Relaxed structures: Fm-3m ErSb(100) on Fd-3m Ti2C(100)

2 cells of ErSb(100) on 1 of Ti2C(100), with [010] along [011]; the film is strained by −0.5% and −0.5% in the plane and +0.3% along its normal. The learned potential PET-MAD placed the film on the substrate, for up to three pairs of terminations. DFT then relaxed up to 6 Å on each side of the interface, with the rest of the substrate held and the rest of the film rigid, and the same atoms of each slab alone.

The interface (12 C, 8 Er, 8 Sb and 24 Ti atoms), relaxed in r2SCAN+rVV10:
52
Lattice="6.0895 0 0 0 6.0895 0 0 0 35.84" pbc="T T F"
C 1.515 0 6.622
C 4.572 6.088 6.625
Ti 3.043 1.426 6.775
Ti 0.002 4.67 6.847
Ti 3.044 4.661 6.773
Ti 6.089 1.419 6.854
Ti 4.506 0 8.834
C 3.044 1.513 8.834
Ti 1.597 3.045 8.844
Ti 4.488 3.047 8.843
C 3.044 4.576 8.833
Ti 1.582 6.088 8.835
Ti 3.044 1.598 10.922
C 1.52 3.044 10.947
C 4.57 3.044 10.945
Ti 3.045 4.496 10.924
Ti 0 1.595 10.993
Ti 0.001 4.496 10.992
Ti 1.442 3.046 13.043
Ti 4.647 3.046 13.042
Ti 1.444 0.011 13.142
Ti 4.645 0.012 13.141
C -0.001 1.526 13.099
C 0 4.576 13.09
C 1.523 0.009 15.244
C 4.565 0.009 15.244
Ti -0.001 1.458 15.199
Ti -0.001 4.638 15.194
Ti 3.044 4.66 15.167
Ti 3.044 1.46 15.323
C 3.044 4.465 17.17
Ti 1.624 6.026 17.348
Ti 4.463 6.026 17.348
Ti 1.602 3.021 17.417
Ti 4.485 3.021 17.417
C 3.044 1.49 17.512
Sb 6.088 1.44 19.41
Sb 3.043 4.494 19.7
Er 3.043 1.451 19.943
Er 6.088 4.481 20.005
Sb 3.042 1.441 22.94
Er 6.086 1.445 22.877
Er 3.042 4.489 22.905
Sb 6.086 4.49 22.948
Sb 6.086 1.444 25.911
Sb 3.041 4.489 25.911
Er 3.041 1.442 25.997
Er 6.086 4.486 25.997
Er 6.084 1.443 28.909
Er 3.039 4.487 28.909
Sb 3.041 1.444 29.184
Sb 6.085 4.489 29.184

The strained slab of Fm-3m ErSb(100) alone (8 Er and 8 Sb atoms), relaxed in r2SCAN+rVV10:
16
Lattice="6.0895 0 0 0 6.0895 0 0 0 23.04" pbc="T T F"
Sb 6.081 1.462 6.818
Sb 3.037 4.507 6.818
Er 3.036 1.461 7.076
Er 6.081 4.506 7.076
Er 6.08 1.459 9.951
Er 3.035 4.504 9.951
Sb 3.035 1.459 10.052
Sb 6.08 4.504 10.052
Sb 6.078 1.456 13.025
Sb 3.034 4.501 13.025
Er 3.033 1.454 13.111
Er 6.078 4.498 13.111
Er 6.076 1.455 16.023
Er 3.031 4.5 16.023
Sb 3.033 1.456 16.298
Sb 6.077 4.501 16.298
